Relaxed structures: YPdAu4

In YPdAu4, one Au atom in 16 (6-fold site) was replaced by Li, Zn or In. All runs used one cell of 24 atoms, in which the atoms and the lattice relaxed.

YPdAu4 (R3m), relaxed in HSEsol:
{"group": "R3m", "cell": {"a": 5.384, "c": 13.205}, "sites": [["Au", "3a", 0, 0, 0.2532], ["Au", "9b", 0.0009, 0.5004, 0.1279], ["Pd", "3a", 0, 0, 0.6274], ["Y", "3a", 0, 0, 0.0007]]}

Li substituting for Au (6-fold site) in YPdAu4 (R3m), 1 in 16, relaxed in r2SCAN:
24
Lattice="0.0424 6.2408 4.4107 -5.3835 -3.1571 4.4107 5.41 -3.1235 4.4662" pbc="T T T"
Au 0.084 -0.049 3.491
Pd -2.723 -1.503 3.904
Pd 2.589 -1.495 3.949
Pd -0.06 3.11 3.904
Y 5.372 -3.101 4.503
Y -2.587 1.494 4.524
Au -2.672 -3.16 6.083
Au -1.19 -0.874 6.076
Au 0.162 1.468 6.076
Au 1.401 3.894 6.083
Au 2.593 -3.049 6.15
Au -4.055 -0.838 6.157
Li 1.36 -0.785 6.153
Au 3.937 -0.721 6.15
Au -1.301 3.93 6.157
Au 0.12 -3.009 7.759
Au 2.665 1.401 7.759
Au -2.641 1.525 7.763
Pd 0.118 -0.068 8.303
Y -2.573 -1.545 8.787
Y 0.052 3.001 8.787
Au 0.05 -1.609 10.567
Au -1.288 0.744 10.593
Au 1.418 0.761 10.567

Li substituting for Au (6-fold site) in YPdAu4 (R3m), 1 in 16, relaxed in PBEsol:
24
Lattice="0.046 6.1833 4.3693 -5.3319 -3.1315 4.3693 5.3528 -3.0904 4.4233" pbc="T T T"
Au 0.064 -0.037 3.424
Pd -2.678 -1.512 3.862
Pd 2.562 -1.479 3.919
Pd -0.03 3.075 3.862
Y 5.318 -3.071 4.461
Y -2.566 1.482 4.471
Au -2.644 -3.133 6.036
Au -1.187 -0.859 6.023
Au 0.15 1.458 6.023
Au 1.391 3.856 6.036
Au 2.563 -3.019 6.105
Au -4.011 -0.833 6.08
Li 1.342 -0.775 6.095
Au 3.896 -0.71 6.105
Au -1.284 3.89 6.08
Au 0.087 -3.023 7.698
Au 2.661 1.436 7.698
Au -2.621 1.513 7.696
Pd 0.114 -0.066 8.223
Y -2.558 -1.536 8.712
Y 0.051 2.983 8.712
Au 0.052 -1.595 10.46
Au -1.273 0.735 10.495
Au 1.407 0.753 10.46

Li substituting for Au (6-fold site) in YPdAu4 (R3m), 1 in 16, relaxed in HSE06:
24
Lattice="0.045 6.2371 4.4211 -5.379 -3.1575 4.4211 5.416 -3.1269 4.4875" pbc="T T T"
Au 0.071 -0.041 3.462
Pd -2.727 -1.525 3.918
Pd -0.043 3.124 3.918
Pd 2.592 -1.496 3.984
Y 5.389 -3.111 4.523
Y -2.58 1.489 4.527
Au -2.659 -3.164 6.117
Au -1.19 -0.871 6.087
Au 0.159 1.466 6.087
Au 1.411 3.885 6.117
Au 2.599 -3.053 6.194
Au -4.047 -0.843 6.176
Li 1.362 -0.786 6.177
Au 3.943 -0.724 6.194
Au -1.294 3.926 6.176
Au 0.092 -3.065 7.79
Au -2.65 1.53 7.784
Au 2.701 1.453 7.79
Pd 0.131 -0.076 8.317
Y -2.559 -1.546 8.813
Y 0.06 2.989 8.813
Au 0.067 -1.618 10.584
Au -1.274 0.735 10.626
Au 1.434 0.751 10.584

Li substituting for Au (6-fold site) in YPdAu4 (R3m), 1 in 16, relaxed in HSEsol:
24
Lattice="0.0459 6.17 4.3685 -5.3204 -3.1248 4.3685 5.3608 -3.0951 4.4383" pbc="T T T"
Au 0.065 -0.038 3.41
Pd -2.708 -1.5 3.874
Pd 2.565 -1.481 3.934
Pd -0.055 3.095 3.874
Y 5.335 -3.08 4.476
Y -2.556 1.476 4.469
Au -2.623 -3.134 6.04
Au -1.179 -0.86 6.015
Au 0.155 1.451 6.015
Au 1.403 3.839 6.04
Au 2.574 -3.023 6.12
Au -4.002 -0.84 6.118
Li 1.35 -0.779 6.102
Au 3.905 -0.717 6.12
Au -1.273 3.886 6.118
Au 0.086 -3.046 7.704
Au 2.681 1.448 7.704
Au -2.612 1.508 7.692
Pd 0.137 -0.079 8.218
Y -2.529 -1.538 8.716
Y 0.068 2.959 8.716
Au 0.076 -1.606 10.458
Au -1.252 0.723 10.5
Au 1.429 0.737 10.458

Zn substituting for Au (6-fold site) in YPdAu4 (R3m), 1 in 16, relaxed in r2SCAN:
24
Lattice="0.0554 6.2494 4.3929 -5.3844 -3.1727 4.3929 5.4342 -3.1374 4.4779" pbc="T T T"
Au 0.042 -0.024 3.403
Pd -2.709 -1.493 3.895
Pd 2.554 -1.475 3.947
Pd -0.061 3.093 3.895
Y 5.41 -3.123 4.515
Y -2.6 1.501 4.503
Au -2.655 -3.185 6.043
Au 1.43 3.892 6.043
Au 2.621 -3.086 6.142
Au -4.045 -0.861 6.147
Au -1.204 -0.877 6.079
Zn 1.382 -0.798 6.123
Au 3.983 -0.727 6.142
Au 0.158 1.481 6.079
Au -1.277 3.934 6.147
Au -2.596 1.499 7.731
Au 0.09 -3.12 7.79
Au 2.747 1.482 7.79
Pd 0.198 -0.114 8.284
Y -2.561 -1.556 8.779
Y 0.067 2.996 8.779
Au 0.092 -1.63 10.565
Au -1.256 0.725 10.577
Au 1.458 0.735 10.565

Zn substituting for Au (6-fold site) in YPdAu4 (R3m), 1 in 16, relaxed in PBEsol:
24
Lattice="0.0546 6.1951 4.3619 -5.3378 -3.1449 4.3619 5.3712 -3.101 4.4331" pbc="T T T"
Y -0.02 0.011 0.034
Au 0.033 -0.019 3.361
Pd -2.66 -1.524 3.855
Pd 2.536 -1.464 3.925
Pd -0.01 3.065 3.855
Y -2.58 1.49 4.458
Au -2.638 -3.152 6.021
Au -1.213 -0.855 6.033
Au 0.134 1.478 6.033
Au 1.411 3.86 6.021
Au 2.589 -3.054 6.108
Au -4.01 -0.848 6.059
Zn 1.357 -0.784 6.085
Au 3.939 -0.715 6.108
Au -1.27 3.896 6.059
Au 0.065 -3.101 7.728
Au -2.594 1.497 7.68
Au 2.718 1.494 7.728
Pd 0.156 -0.09 8.222
Y -2.561 -1.539 8.715
Y 0.052 2.988 8.715
Au 0.078 -1.607 10.468
Au -1.255 0.725 10.501
Au 1.431 0.737 10.468

Zn substituting for Au (6-fold site) in YPdAu4 (R3m), 1 in 16, relaxed in HSE06:
24
Lattice="0.0496 6.2492 4.4057 -5.3872 -3.1676 4.4057 5.445 -3.1437 4.4926" pbc="T T T"
Y -0.007 0.004 0.032
Au 0.042 -0.024 3.397
Pd -2.719 -1.514 3.908
Pd -0.048 3.112 3.908
Pd 2.566 -1.482 3.976
Y -2.599 1.5 4.509
Au -2.647 -3.186 6.078
Au -1.221 -0.864 6.093
Au 0.138 1.489 6.093
Au 1.435 3.885 6.078
Au 2.637 -3.093 6.176
Au -4.05 -0.863 6.164
Zn 1.379 -0.796 6.151
Au 3.997 -0.737 6.176
Au -1.277 3.939 6.164
Au 0.081 -3.136 7.799
Au -2.618 1.511 7.752
Au 2.756 1.498 7.799
Pd 0.176 -0.102 8.307
Y -2.556 -1.551 8.808
Y 0.065 2.989 8.808
Au 0.102 -1.635 10.578
Au -1.251 0.722 10.623
Au 1.467 0.73 10.578

Zn substituting for Au (6-fold site) in YPdAu4 (R3m), 1 in 16, relaxed in HSEsol:
24
Lattice="0.0521 6.1848 4.364 -5.3301 -3.1375 4.364 5.3723 -3.1017 4.4406" pbc="T T T"
Y -0.009 0.005 0.032
Au 0.03 -0.017 3.35
Pd -2.661 -1.524 3.86
Pd 2.524 -1.457 3.942
Pd -0.01 3.067 3.86
Y -2.571 1.484 4.462
Au -2.626 -3.15 6.03
Au -1.211 -0.853 6.034
Au 0.133 1.475 6.034
Au 1.415 3.849 6.03
Au 2.594 -3.054 6.118
Au -4.005 -0.85 6.067
Zn 1.356 -0.783 6.103
Au 3.941 -0.72 6.118
Au -1.266 3.894 6.067
Au 0.067 -3.104 7.726
Au -2.592 1.496 7.677
Au 2.722 1.494 7.726
Pd 0.151 -0.087 8.228
Y -2.547 -1.532 8.72
Y 0.053 2.971 8.72
Au 0.087 -1.611 10.47
Au -1.247 0.72 10.528
Au 1.438 0.73 10.47

In substituting for Au (6-fold site) in YPdAu4 (R3m), 1 in 16, relaxed in r2SCAN:
24
Lattice="0.0109 6.2877 4.3871 -5.4399 -3.1533 4.3871 5.5338 -3.195 4.472" pbc="T T T"
Au 0.069 -0.04 3.361
Pd -2.727 -1.775 3.839
Pd 0.174 3.25 3.839
Pd 2.667 -1.54 4.048
Y -2.618 1.512 4.526
Au -4.095 -0.84 5.989
Au -1.319 -0.834 5.978
Au 0.063 1.559 5.978
Au -1.32 3.966 5.989
Au -2.666 -3.192 6.17
In 1.385 -0.8 6.249
Au 1.432 3.905 6.17
Au 2.763 -3.182 6.261
Au 4.137 -0.802 6.261
Au -2.669 1.541 7.723
Au 0.047 -3.19 7.774
Au 2.786 1.554 7.774
Pd -0.103 0.06 8.275
Y -2.611 -1.486 8.768
Y -0.019 3.004 8.768
Y -5.39 3.112 8.797
Au 0.108 -1.641 10.407
Au 1.475 0.727 10.407
Au -1.267 0.731 10.702

In substituting for Au (6-fold site) in YPdAu4 (R3m), 1 in 16, relaxed in PBEsol:
24
Lattice="0.0181 6.2307 4.3645 -5.3869 -3.131 4.3645 5.4538 -3.1488 4.4336" pbc="T T T"
Y 0.027 -0.015 0.021
Au 0.05 -0.029 3.335
Pd -2.709 -1.733 3.824
Pd 0.146 3.213 3.824
Pd 2.648 -1.529 4
Y -2.601 1.502 4.491
Au -4.06 -0.846 5.979
Au -1.322 -0.815 5.955
Au 0.045 1.552 5.955
Au -1.297 3.939 5.979
Au -2.642 -3.165 6.122
Au 1.42 3.87 6.122
Au 2.708 -3.138 6.206
In 1.356 -0.783 6.183
Au 4.072 -0.776 6.206
Au 0.035 -3.171 7.737
Au -2.652 1.531 7.676
Au 2.764 1.555 7.737
Pd -0.093 0.053 8.224
Y -2.594 -1.481 8.713
Y -0.015 2.987 8.713
Au 0.095 -1.62 10.351
Au 1.45 0.727 10.351
Au -1.261 0.728 10.606

In substituting for Au (6-fold site) in YPdAu4 (R3m), 1 in 16, relaxed in HSE06:
24
Lattice="0.0118 6.2863 4.3991 -5.4382 -3.1534 4.3991 5.5383 -3.1975 4.4901" pbc="T T T"
Au 0.057 -0.033 3.359
Pd -2.719 -1.743 3.858
Pd 0.15 3.227 3.858
Pd 2.657 -1.534 4.054
Y -2.612 1.508 4.53
Au -4.091 -0.838 6.019
Au -1.317 -0.831 6.018
Au 0.061 1.556 6.018
Au -1.32 3.962 6.019
Au -2.664 -3.192 6.176
Au 1.432 3.903 6.176
Au 2.771 -3.185 6.262
In 1.387 -0.801 6.264
Au 4.144 -0.808 6.262
Au -2.665 1.539 7.726
Au 0.061 -3.193 7.796
Au 2.796 1.544 7.796
Pd -0.072 0.041 8.313
Y -2.6 -1.489 8.794
Y -0.01 2.996 8.794
Y -5.384 3.108 8.813
Au 0.112 -1.643 10.464
Au 1.479 0.724 10.464
Au -1.267 0.731 10.728

In substituting for Au (6-fold site) in YPdAu4 (R3m), 1 in 16, relaxed in HSEsol:
24
Lattice="0.0187 6.2214 4.3622 -5.3785 -3.1269 4.3622 5.4558 -3.1499 4.4404" pbc="T T T"
Au 0.051 -0.029 3.33
Pd -2.709 -1.722 3.831
Pd 0.136 3.207 3.831
Pd 2.642 -1.525 4.005
Y -2.591 1.496 4.487
Au -4.052 -0.842 5.988
Au -1.313 -0.818 5.961
Au 0.051 1.546 5.961
Au -1.297 3.93 5.988
Au -2.636 -3.163 6.12
Au 1.421 3.864 6.12
Au 2.714 -3.138 6.205
In 1.358 -0.784 6.178
Au 4.074 -0.781 6.205
Au 0.047 -3.162 7.727
Au -2.638 1.523 7.66
Au 2.762 1.54 7.727
Pd -0.066 0.038 8.227
Y -2.576 -1.477 8.712
Y -0.008 2.97 8.712
Y -5.331 3.078 8.743
Au 0.102 -1.622 10.362
Au 1.455 0.723 10.362
Au -1.255 0.725 10.608
